Relaxed structures from a DFT study of one Cu atom on free-standing pristine monolayer GaS

They can include metastable forms and reference structures, such as a clean host or a free molecule. Learned potentials proposed many of the starting structures, and made any amorphous part.

A slab (CuGa32S32, net moment 1 μB), relaxed in r2SCAN+rVV10:
65
Lattice="14.3082 0 0 -7.1541 12.3913 0 0 0 19" pbc="T T F"
S 1.793 1.037 6.537
S 8.935 1.036 6.537
S 12.518 1.058 6.53
S 5.364 7.223 6.536
S 3.554 10.314 6.529
S 7.175 10.314 6.528
S 5.364 1.031 6.564
S -0.004 4.137 6.566
S 3.574 4.132 6.564
S 7.154 4.132 6.564
S 10.732 4.137 6.565
S -1.79 7.229 6.572
S 1.781 7.228 6.565
S 8.948 7.228 6.565
S -3.575 10.322 6.565
S -0.006 10.321 6.565
Ga 5.364 11.358 7.507
Ga 0.009 2.067 7.624
Ga 3.573 2.064 7.632
Ga 7.156 2.064 7.631
Ga 10.719 2.067 7.623
Ga -1.79 5.163 7.643
Ga 1.787 5.164 7.64
Ga 5.364 5.167 7.631
Ga 8.941 5.164 7.64
Ga -3.579 8.262 7.643
Ga -0.001 8.261 7.643
Ga 3.579 8.251 7.623
Ga 7.149 8.251 7.623
Ga -5.36 11.368 7.623
Ga -1.79 11.359 7.64
Ga 1.78 11.367 7.623
Ga 5.364 11.359 9.927
Ga 0.003 2.076 10.065
Ga 3.575 2.065 10.072
Ga 7.153 2.065 10.071
Ga 10.726 2.077 10.064
Ga -1.789 5.158 10.079
Ga 1.789 5.162 10.079
Ga 5.364 5.164 10.071
Ga 8.939 5.162 10.079
Ga -3.583 8.264 10.079
Ga 0.003 8.264 10.079
Ga 3.568 8.253 10.064
Ga 7.161 8.253 10.063
Ga -5.356 11.357 10.064
Ga -1.79 11.361 10.079
Ga 1.776 11.357 10.064
S 1.785 1.032 11.144
S 5.364 1.034 11.147
S 8.943 1.032 11.143
S 12.518 0.996 11.148
S 3.576 4.13 11.147
S 7.152 4.13 11.147
S -1.79 7.229 11.149
S 5.364 7.231 11.143
S 3.608 10.345 11.148
S 7.121 10.345 11.148
S 0.001 4.128 11.153
S 10.727 4.128 11.152
S 1.791 7.228 11.152
S 8.938 7.228 11.152
S -3.58 10.33 11.152
S 0 10.33 11.152
Cu 5.366 11.359 12.472

A slab (CuGa32S32, net moment 1 μB), relaxed in r2SCAN+rVV10:
65
Lattice="14.3082 0 0 -7.1541 12.3913 0 0 0 19" pbc="T T F"
S 5.398 1.041 6.555
S 8.962 1.041 6.555
S 1.818 1.052 6.588
S 12.542 1.052 6.588
S 0.026 4.145 6.584
S 7.18 4.146 6.566
S 3.6 4.157 6.555
S 10.761 4.157 6.555
S -1.761 7.246 6.578
S 1.813 7.246 6.578
S 5.382 7.243 6.556
S 8.978 7.243 6.556
S -3.554 10.344 6.583
S 0.026 10.341 6.578
S 3.606 10.344 6.584
S 7.18 10.339 6.589
Ga 0.026 2.08 7.649
Ga 3.624 2.094 7.643
Ga 7.18 2.077 7.635
Ga 10.736 2.094 7.643
Ga -1.768 5.18 7.647
Ga 1.821 5.18 7.647
Ga 5.388 5.181 7.636
Ga 8.972 5.181 7.636
Ga -3.555 8.273 7.647
Ga 3.606 8.273 7.647
Ga 7.18 8.254 7.644
Ga -5.342 11.377 7.649
Ga -1.76 11.38 7.647
Ga 1.812 11.38 7.647
Ga 5.394 11.377 7.649
Ga 0.026 8.278 7.654
Ga 0.026 2.094 10.09
Ga 3.623 2.092 10.089
Ga 7.18 2.079 10.073
Ga 10.738 2.092 10.089
Ga -1.771 5.178 10.086
Ga 1.823 5.178 10.086
Ga 5.389 5.18 10.073
Ga 8.971 5.18 10.073
Ga -3.555 8.27 10.086
Ga 0.026 8.277 10.091
Ga 3.607 8.27 10.087
Ga 7.18 8.254 10.091
Ga -5.328 11.367 10.09
Ga -1.759 11.383 10.086
Ga 1.81 11.382 10.086
Ga 5.379 11.367 10.09
S 7.18 4.147 11.143
S 1.784 1.03 11.217
S 12.577 1.03 11.218
S 5.401 1.053 11.161
S 8.959 1.053 11.16
S 0.026 4.15 11.163
S 3.611 4.152 11.161
S 10.749 4.152 11.161
S -1.766 7.242 11.161
S 1.817 7.242 11.161
S 5.39 7.234 11.161
S 8.971 7.234 11.161
S -3.547 10.34 11.164
S 0.026 10.346 11.161
S 3.598 10.34 11.164
S 7.18 10.377 11.218
Cu 0.026 0.018 12.445

A slab (CuGa32S32, net moment 1 μB), relaxed in r2SCAN+rVV10:
65
Lattice="14.3082 0 0 -7.1541 12.3913 0 0 0 19" pbc="T T F"
S 1.822 1.05 7.139
S 12.48 1.051 7.141
S 7.151 10.284 7.139
S 5.368 1.031 7.218
S 8.936 1.032 7.219
S 3.576 4.132 7.218
S 7.15 4.129 7.2
S 10.726 4.134 7.218
S -0.004 4.161 7.185
S -1.789 7.229 7.202
S 1.785 7.228 7.202
S 5.361 7.222 7.217
S 8.942 7.223 7.214
S -3.55 10.307 7.189
S -0.001 10.323 7.202
S 3.549 10.309 7.191
Ga -0.003 2.079 8.219
Ga -5.353 11.348 8.22
Ga 5.352 11.351 8.227
Ga 3.572 2.062 8.281
Ga 7.151 2.071 8.286
Ga 10.732 2.064 8.282
Ga -1.792 5.17 8.28
Ga 1.787 5.17 8.28
Ga 5.369 5.159 8.286
Ga 8.933 5.16 8.282
Ga -3.574 8.252 8.281
Ga -0.002 8.261 8.278
Ga 3.57 8.254 8.282
Ga 7.152 8.264 8.28
Ga -1.781 11.354 8.283
Ga 1.779 11.356 8.284
Cu 0.005 -0.001 9.498
Ga 3.575 2.066 10.725
Ga 7.154 2.073 10.721
Ga 10.732 2.066 10.726
Ga -1.792 5.173 10.718
Ga 1.79 5.171 10.717
Ga 5.369 5.162 10.72
Ga 8.936 5.16 10.717
Ga -3.571 8.257 10.719
Ga 0 8.261 10.719
Ga 3.571 8.258 10.72
Ga 7.153 8.265 10.723
Ga -1.783 11.358 10.721
Ga 1.781 11.359 10.722
Ga -0.003 2.084 10.775
Ga -5.351 11.351 10.78
Ga 5.351 11.353 10.781
S 5.369 1.034 11.788
S 8.937 1.035 11.79
S 3.578 4.137 11.789
S 7.153 4.133 11.803
S 10.728 4.138 11.788
S -0.001 4.167 11.812
S -1.786 7.231 11.797
S 1.786 7.23 11.795
S 5.363 7.227 11.788
S 8.944 7.226 11.785
S -3.549 10.31 11.816
S -0.001 10.324 11.795
S 3.546 10.311 11.818
S 1.821 1.055 11.858
S 12.486 1.055 11.861
S 7.154 10.29 11.86

A slab (CuGa32S32, net moment 1 μB), relaxed in r2SCAN+rVV10:
65
Lattice="14.3082 0 0 -7.1541 12.3913 0 0 0 19" pbc="T T F"
S 12.518 1.067 7.126
S 10.744 4.139 7.148
S 8.997 7.182 7.144
S -3.51 10.302 7.143
S -0.001 10.311 7.148
S 3.547 10.31 7.126
S 1.8 1.032 7.161
S 5.37 1.023 7.173
S 8.937 1.036 7.188
S 0.019 4.108 7.197
S 3.591 4.122 7.165
S 7.164 4.13 7.173
S -1.754 7.208 7.169
S 1.817 7.223 7.197
S 5.371 7.218 7.162
S 7.243 10.274 7.164
Ga -0.006 2.026 8.249
Ga 3.586 2.061 8.242
Ga 7.15 2.067 8.245
Ga 10.737 2.074 8.244
Ga -1.781 5.146 8.244
Ga 8.972 5.14 8.242
Ga 1.808 5.152 8.249
Ga 5.374 5.156 8.242
Ga -3.544 8.241 8.227
Ga 7.206 8.195 8.177
Ga 0.018 8.263 8.244
Ga 3.608 8.286 8.249
Ga -5.283 11.346 8.176
Ga -1.755 11.344 8.242
Ga 1.784 11.349 8.244
Ga 4.761 11.708 8.494
Cu 6.752 10.558 9.346
Ga 0.006 2.044 10.692
Ga 3.593 2.066 10.682
Ga 7.155 2.064 10.68
Ga 10.739 2.068 10.679
Ga 5.373 5.149 10.682
Ga 8.967 5.144 10.681
Ga -1.787 5.152 10.683
Ga 1.808 5.152 10.681
Ga -3.555 8.248 10.668
Ga 7.176 8.172 10.65
Ga 0.01 8.264 10.683
Ga 3.598 8.266 10.692
Ga -1.761 11.346 10.681
Ga 1.789 11.35 10.679
Ga -5.278 11.384 10.65
Ga 5.199 11.454 10.899
S 8.949 1.028 11.74
S 0.016 4.121 11.745
S 1.804 7.219 11.745
S 7.222 10.286 11.72
S 1.805 1.022 11.76
S 5.373 1.023 11.756
S 3.591 4.122 11.769
S 7.166 4.128 11.756
S 10.74 4.138 11.78
S -1.773 7.219 11.752
S 5.382 7.219 11.76
S 8.969 7.214 11.751
S -3.552 10.31 11.751
S -0.003 10.314 11.78
S 12.52 1.107 11.874
S 3.512 10.288 11.874

A slab (CuGa32S32, net moment 1 μB), relaxed in r2SCAN+rVV10:
65
Lattice="14.3082 0 0 -7.1541 12.3913 0 0 0 19" pbc="T T F"
S 3.503 10.272 6.778
S 7.264 10.278 6.785
S 3.596 4.11 6.942
S 1.768 7.188 6.911
S 5.381 7.205 6.913
S 8.982 7.194 6.94
S 5.39 1.038 6.979
S 9.007 1.047 7.05
S 12.547 0.999 6.976
S 7.182 4.107 6.95
S -1.78 7.205 6.952
S -3.547 10.33 6.951
S 0.004 10.322 6.951
S 1.765 1.058 7.062
S -0.003 4.071 7.062
S 10.772 4.063 7.074
Ga 5.383 11.196 7.764
Ga 3.567 8.249 7.938
Ga 7.179 8.264 7.942
Ga 1.816 5.147 8.026
Ga 5.388 5.142 8.008
Ga 8.956 5.141 8.043
Ga 0.007 8.246 8.013
Ga -3.556 8.256 8.02
Ga -5.353 11.337 8.006
Ga 1.814 11.33 8.007
Ga -1.767 11.361 8.039
Ga 3.604 2.071 8.063
Ga 7.18 2.065 8.067
Ga -1.77 5.17 8.093
Ga -0.051 2.016 8.189
Ga 10.821 1.993 8.187
Ga 5.189 11.306 10.146
Ga 5.388 5.141 10.45
Ga 7.116 8.243 10.383
Ga 3.568 8.254 10.378
Ga -5.337 11.373 10.444
Ga 3.608 2.088 10.498
Ga 7.192 2.073 10.504
Ga -1.775 5.219 10.523
Ga 1.84 5.209 10.45
Ga 8.938 5.194 10.468
Ga -3.573 8.286 10.459
Ga 0.006 8.269 10.456
Ga 1.805 11.347 10.451
Ga -1.765 11.377 10.473
Ga 10.845 2.038 10.662
Ga -0.072 2.138 10.665
S 5.356 7.233 11.474
S 1.814 7.26 11.516
S 8.914 7.279 11.506
S 0.018 10.331 11.532
S 3.586 10.276 11.483
S 7.21 10.304 11.532
S -3.56 10.351 11.532
S 1.806 1.033 11.552
S 5.393 1.04 11.567
S 8.968 0.997 11.575
S 7.17 4.145 11.561
S 3.603 4.154 11.557
S 10.708 4.219 11.56
S 0.078 4.269 11.573
S -1.789 7.288 11.567
S 12.549 1.661 12.222
Cu 6.14 12.067 12.159
